Relaxed structures from a DFT study of the Σ19 (32-50) twin boundary in WC-type TaN

They can include metastable forms and reference structures, such as a clean host or a free molecule. Learned potentials proposed many of the starting structures, and made any amorphous part.

One form of the boundary (40 N and 40 Ta atoms), relaxed in r2SCAN:
80
Lattice="2.8847 0 0 0 12.7999 0 0 0 23.7069" pbc="T T T"
N 0.721 12.442 0.445
Ta 2.164 1.312 0.741
N 0.721 4.669 1.13
Ta 2.164 6.355 1.236
N 0.721 9.762 1.513
Ta 2.164 11.448 1.766
N 0.721 2 2.34
Ta 2.164 3.669 2.528
N 0.721 7.023 2.73
Ta 2.164 8.715 2.833
N 0.721 12.185 3.397
Ta 2.164 1.047 3.749
N 0.721 4.325 4.125
Ta 2.164 6.028 4.192
N 0.721 9.4 4.324
Ta 2.164 11.05 4.58
N 0.721 1.737 5.231
N 0.721 6.869 5.424
Ta 2.164 3.302 5.616
Ta 2.164 8.443 5.706
N 2.164 12.314 6.523
Ta 0.721 10.841 6.96
Ta 0.721 5.824 7.238
N 2.164 7.393 7.463
Ta 0.721 0.745 7.604
N 2.164 2.339 7.604
N 2.164 10.123 8.439
Ta 0.721 8.427 8.562
Ta 0.721 3.378 8.823
N 2.164 5.066 8.753
N 2.164 0.057 9.351
Ta 0.721 11.179 9.705
N 2.164 7.774 10.11
Ta 0.721 6.076 10.192
N 2.164 2.719 10.443
Ta 0.721 1.047 10.682
N 2.164 10.487 11.257
Ta 0.721 8.801 11.447
N 2.164 5.406 11.703
Ta 0.721 3.717 11.825
N 2.164 0.358 12.299
Ta 0.721 11.488 12.594
N 2.164 8.131 12.983
Ta 0.721 6.445 13.089
N 2.164 3.038 13.366
Ta 0.721 1.352 13.619
N 2.164 10.8 14.193
Ta 0.721 9.131 14.381
N 2.164 5.777 14.584
Ta 0.721 4.085 14.687
N 2.164 0.615 15.25
Ta 0.721 11.753 15.602
Ta 0.721 6.772 16.045
N 2.164 8.475 15.978
N 2.164 3.4 16.177
Ta 0.721 1.75 16.433
N 2.164 11.063 17.084
N 2.164 5.931 17.278
Ta 0.721 9.498 17.469
Ta 0.721 4.357 17.56
N 0.721 0.486 18.376
Ta 2.164 1.959 18.813
Ta 2.164 6.976 19.092
N 0.721 5.407 19.317
N 0.721 10.461 19.457
Ta 2.164 12.055 19.457
N 0.721 2.677 20.293
Ta 2.164 4.373 20.415
N 0.721 7.734 20.606
Ta 2.164 9.422 20.677
N 0.721 12.743 21.204
Ta 2.164 1.621 21.559
N 0.721 5.026 21.963
Ta 2.164 6.724 22.045
N 0.721 10.081 22.297
Ta 2.164 11.753 22.535
N 0.721 2.313 23.11
Ta 2.164 3.999 23.301
N 0.721 7.394 23.556
Ta 2.164 9.082 23.679

One form of the boundary (42 N and 42 Ta atoms), relaxed in r2SCAN:
84
Lattice="2.8847 0 0 0 12.7999 0 0 0 24.9171" pbc="T T T"
N 0.721 12.327 0.115
Ta 2.164 1.236 0.344
N 0.721 4.594 0.794
Ta 2.164 6.264 0.968
N 0.721 9.591 1.274
Ta 2.164 11.275 1.424
N 0.721 1.955 1.944
Ta 2.164 3.653 2.23
N 0.721 6.932 2.554
Ta 2.164 8.589 2.666
N 0.721 11.952 2.92
Ta 2.164 0.805 3.139
N 0.721 4.369 3.622
Ta 2.164 5.917 4.056
N 0.721 9.313 4.211
Ta 2.164 10.967 4.302
N 2.164 2.042 5.07
N 0.721 6.824 5.388
Ta 0.721 0.545 5.5
Ta 2.164 8.391 5.649
Ta 0.721 3.229 6.243
N 2.164 4.757 6.206
N 2.164 12.583 6.943
Ta 0.721 10.917 7.042
Ta 0.721 5.878 7.396
N 2.164 7.477 7.541
N 2.164 2.531 7.915
Ta 0.721 0.85 8.217
N 2.164 10.217 8.567
Ta 0.721 8.521 8.679
N 2.164 5.201 9.045
Ta 0.721 3.538 9.251
N 2.164 0.136 9.742
Ta 0.721 11.234 9.922
N 2.164 7.879 10.288
Ta 0.721 6.202 10.449
N 2.164 2.86 10.831
Ta 0.721 1.169 11.047
N 2.164 10.552 11.466
Ta 0.721 8.869 11.668
N 2.164 5.546 12.02
Ta 0.721 3.877 12.19
N 2.164 0.473 12.574
Ta 0.721 11.564 12.803
N 2.164 8.206 13.252
Ta 0.721 6.536 13.427
N 2.164 3.209 13.733
Ta 0.721 1.525 13.883
N 2.164 10.845 14.403
Ta 0.721 9.147 14.689
N 2.164 5.868 15.012
Ta 0.721 4.211 15.125
N 2.164 0.848 15.378
Ta 0.721 11.995 15.598
N 2.164 8.431 16.08
Ta 0.721 6.883 16.515
N 2.164 3.487 16.67
Ta 0.721 1.833 16.76
N 0.721 10.758 17.528
N 2.164 5.976 17.846
Ta 2.164 12.255 17.958
Ta 0.721 4.409 18.107
N 0.721 8.043 18.664
Ta 2.164 9.571 18.701
N 0.721 0.217 19.401
Ta 2.164 1.883 19.501
Ta 2.164 6.922 19.855
N 0.721 5.323 19.999
N 0.721 10.269 20.373
Ta 2.164 11.95 20.676
N 0.721 2.583 21.026
Ta 2.164 4.279 21.138
N 0.721 7.599 21.503
Ta 2.164 9.262 21.71
N 0.721 12.664 22.201
Ta 2.164 1.566 22.38
N 0.721 4.921 22.746
Ta 2.164 6.598 22.908
N 0.721 9.94 23.289
Ta 2.164 11.631 23.506
N 0.721 2.248 23.925
Ta 2.164 3.931 24.127
N 0.721 7.254 24.478
Ta 2.164 8.923 24.648

One form of the boundary (40 N and 40 Ta atoms), relaxed in r2SCAN:
80
Lattice="2.8847 0 0 0 12.7999 0 0 0 23.7272" pbc="T T T"
N 0.721 8.683 0.019
Ta 2.164 10.373 0.197
N 0.721 0.957 0.451
Ta 2.164 2.648 0.573
N 0.721 6.007 1.051
Ta 2.164 7.68 1.362
N 0.721 11.047 1.717
Ta 2.164 12.731 1.834
N 0.721 3.314 2.096
Ta 2.164 5.019 2.373
N 0.721 8.376 2.964
Ta 2.164 10.048 3.131
N 0.721 0.581 3.379
Ta 2.164 2.279 3.448
N 0.721 5.713 4.004
Ta 2.164 7.386 4.412
N 0.721 10.794 4.508
N 0.721 3.088 4.715
Ta 2.164 12.385 4.816
Ta 2.164 4.546 5.187
N 0.721 7.779 5.844
Ta 0.721 1.905 6.304
Ta 0.721 9.719 6.349
N 2.164 11.292 6.64
N 2.164 5.86 7.192
Ta 0.721 4.434 7.606
N 2.164 1.118 7.8
Ta 0.721 12.234 7.848
N 2.164 8.863 8.061
Ta 0.721 7.158 8.185
N 2.164 3.738 9.08
Ta 0.721 2.069 9.188
N 2.164 11.516 9.394
Ta 0.721 9.821 9.477
N 2.164 6.492 9.951
Ta 0.721 4.808 10.34
N 2.164 1.398 10.698
Ta 0.721 12.512 10.792
N 2.164 9.147 11.059
Ta 0.721 7.476 11.289
N 2.164 4.117 11.883
Ta 0.721 2.427 12.061
N 2.164 11.843 12.315
Ta 0.721 10.152 12.436
N 2.164 6.793 12.915
Ta 0.721 5.12 13.225
N 2.164 1.753 13.581
Ta 0.721 0.069 13.698
N 2.164 9.486 13.96
Ta 0.721 7.781 14.237
N 2.164 4.424 14.827
Ta 0.721 2.752 14.995
N 2.164 12.219 15.243
Ta 0.721 10.52 15.311
N 2.164 7.087 15.868
Ta 0.721 5.414 16.275
N 2.164 2.005 16.372
N 2.164 9.712 16.579
Ta 0.721 0.415 16.679
Ta 0.721 8.253 17.05
N 2.164 5.021 17.707
Ta 2.164 3.081 18.213
Ta 2.164 10.895 18.168
N 0.721 1.507 18.504
N 0.721 6.94 19.055
Ta 2.164 8.366 19.47
Ta 2.164 0.566 19.711
N 0.721 11.682 19.664
N 0.721 3.937 19.925
Ta 2.164 5.642 20.049
N 0.721 9.062 20.944
Ta 2.164 10.731 21.052
N 0.721 1.284 21.258
Ta 2.164 2.979 21.341
N 0.721 6.308 21.815
Ta 2.164 7.992 22.203
N 0.721 11.402 22.562
Ta 2.164 0.288 22.656
N 0.721 3.653 22.923
Ta 2.164 5.324 23.153

The cleaved cell (42 N and 42 Ta atoms, net moment 2.6 μB), relaxed in r2SCAN:
84
Lattice="2.8847 0 0 0 12.7999 0 0 0 37.9171" pbc="T T F"
N 2.165 2.094 6.389
Ta 0.723 0.633 6.515
N 2.165 4.796 7.544
Ta 0.723 3.26 7.564
N 2.165 12.643 7.979
Ta 0.723 11.003 8.165
Ta 0.723 5.879 8.705
N 2.165 7.453 8.713
N 2.165 2.524 9.142
Ta 0.723 0.841 9.34
N 2.165 10.234 9.659
Ta 0.723 8.496 9.843
N 2.165 5.202 10.304
Ta 0.723 3.531 10.487
N 2.165 0.132 10.877
Ta 0.723 11.233 11.047
N 2.165 7.898 11.472
Ta 0.723 6.218 11.666
N 2.165 2.845 12.031
Ta 0.723 1.156 12.212
N 2.165 10.56 12.612
Ta 0.723 8.884 12.84
N 2.165 5.547 13.223
Ta 0.723 3.875 13.389
N 2.165 0.465 13.734
Ta 0.723 11.56 13.962
N 2.165 8.216 14.43
Ta 0.723 6.545 14.617
N 2.165 3.204 14.917
Ta 0.723 1.519 15.053
N 2.165 10.845 15.568
Ta 0.723 9.153 15.865
N 2.165 5.872 16.196
Ta 0.723 4.211 16.307
N 2.165 0.846 16.547
Ta 0.723 11.994 16.767
N 2.165 8.439 17.266
Ta 0.723 6.887 17.69
N 2.165 3.483 17.845
Ta 0.723 1.829 17.933
N 0.723 10.756 18.695
N 2.165 5.975 19.021
Ta 2.165 12.253 19.133
Ta 0.723 4.404 19.279
N 0.723 8.042 19.834
Ta 2.165 9.568 19.865
N 0.723 0.209 20.579
Ta 2.165 1.876 20.678
Ta 2.165 6.919 21.021
N 0.723 5.319 21.168
N 0.723 10.268 21.547
Ta 2.165 11.947 21.854
N 0.723 2.573 22.201
Ta 2.165 4.272 22.302
N 0.723 7.602 22.665
Ta 2.165 9.266 22.879
N 0.723 12.656 23.39
Ta 2.165 1.556 23.562
N 0.723 4.917 23.903
Ta 2.165 6.598 24.058
N 0.723 9.95 24.469
Ta 2.165 11.635 24.701
N 0.723 2.226 25.11
Ta 2.165 3.914 25.279
N 0.723 7.268 25.624
Ta 2.165 8.939 25.808
N 0.723 12.323 26.251
Ta 2.165 1.22 26.474
N 0.723 4.572 26.83
Ta 2.165 6.261 26.998
N 0.723 9.626 27.367
Ta 2.165 11.297 27.584
N 0.723 1.888 28.053
Ta 2.165 3.608 28.275
N 0.723 6.948 28.54
Ta 2.165 8.628 28.722
N 0.723 11.943 29.134
Ta 2.165 0.785 29.328
N 0.723 4.401 29.615
Ta 2.165 5.915 29.935
N 0.723 9.317 30.264
Ta 2.165 10.979 30.502
N 0.723 6.781 31.331
Ta 2.165 8.244 31.528

The cleaved cell (42 N and 42 Ta atoms, net moment 0.6 μB), relaxed in r2SCAN:
84
Lattice="2.8847 0 0 0 12.7999 0 0 0 37.9171" pbc="T T F"
N 2.165 2.484 6.778
Ta 0.723 1.018 6.868
N 2.165 10.167 7.373
Ta 0.723 8.697 7.505
Ta 0.723 3.612 7.963
N 2.165 5.164 7.964
N 2.165 0.156 8.325
Ta 0.723 11.266 8.539
N 2.165 7.89 8.979
Ta 0.723 6.194 9.146
N 2.165 2.88 9.529
Ta 0.723 1.186 9.695
N 2.165 10.605 10.131
Ta 0.723 8.905 10.366
N 2.165 5.582 10.733
Ta 0.723 3.9 10.885
N 2.165 0.498 11.228
Ta 0.723 11.601 11.462
N 2.165 8.243 11.945
Ta 0.723 6.573 12.125
N 2.165 3.225 12.413
Ta 0.723 1.548 12.55
N 2.165 10.873 13.071
Ta 0.723 9.183 13.38
N 2.165 5.895 13.699
Ta 0.723 4.235 13.806
N 2.165 0.873 14.043
Ta 0.723 12.022 14.269
N 2.165 8.468 14.776
Ta 0.723 6.911 15.194
N 2.165 3.508 15.344
Ta 0.723 1.854 15.432
N 0.723 10.781 16.19
N 2.165 5.999 16.522
Ta 2.165 12.279 16.633
Ta 0.723 4.427 16.778
N 0.723 8.066 17.335
Ta 2.165 9.593 17.363
N 0.723 0.232 18.08
Ta 2.165 1.899 18.177
Ta 2.165 6.944 18.52
N 0.723 5.345 18.667
N 0.723 10.294 19.049
Ta 2.165 11.97 19.355
N 0.723 2.597 19.699
Ta 2.165 4.297 19.799
N 0.723 7.629 20.167
Ta 2.165 9.293 20.38
N 0.723 12.68 20.89
Ta 2.165 1.579 21.058
N 0.723 4.943 21.4
Ta 2.165 6.626 21.554
N 0.723 9.979 21.974
Ta 2.165 11.664 22.205
N 0.723 2.253 22.605
Ta 2.165 3.939 22.77
N 0.723 7.296 23.124
Ta 2.165 8.975 23.315
N 0.723 12.36 23.759
Ta 2.165 1.246 23.97
N 0.723 4.601 24.327
Ta 2.165 6.29 24.484
N 0.723 9.664 24.877
Ta 2.165 11.35 25.093
N 0.723 1.915 25.531
Ta 2.165 3.603 25.739
N 0.723 6.977 26.034
Ta 2.165 8.669 26.224
N 0.723 12.019 26.634
Ta 2.165 0.887 26.915
N 0.723 4.414 27.105
Ta 2.165 5.978 27.399
N 0.723 9.36 27.759
Ta 2.165 11.029 27.996
Ta 0.723 3.125 28.744
N 0.723 6.859 28.728
Ta 2.165 8.404 29.156
N 2.165 4.523 29.549
N 2.165 1.867 29.592
Ta 0.723 0.381 29.672
Ta 0.723 5.903 30.408
N 2.165 11.97 30.646
Ta 0.723 10.514 30.699
N 2.165 6.945 31.139
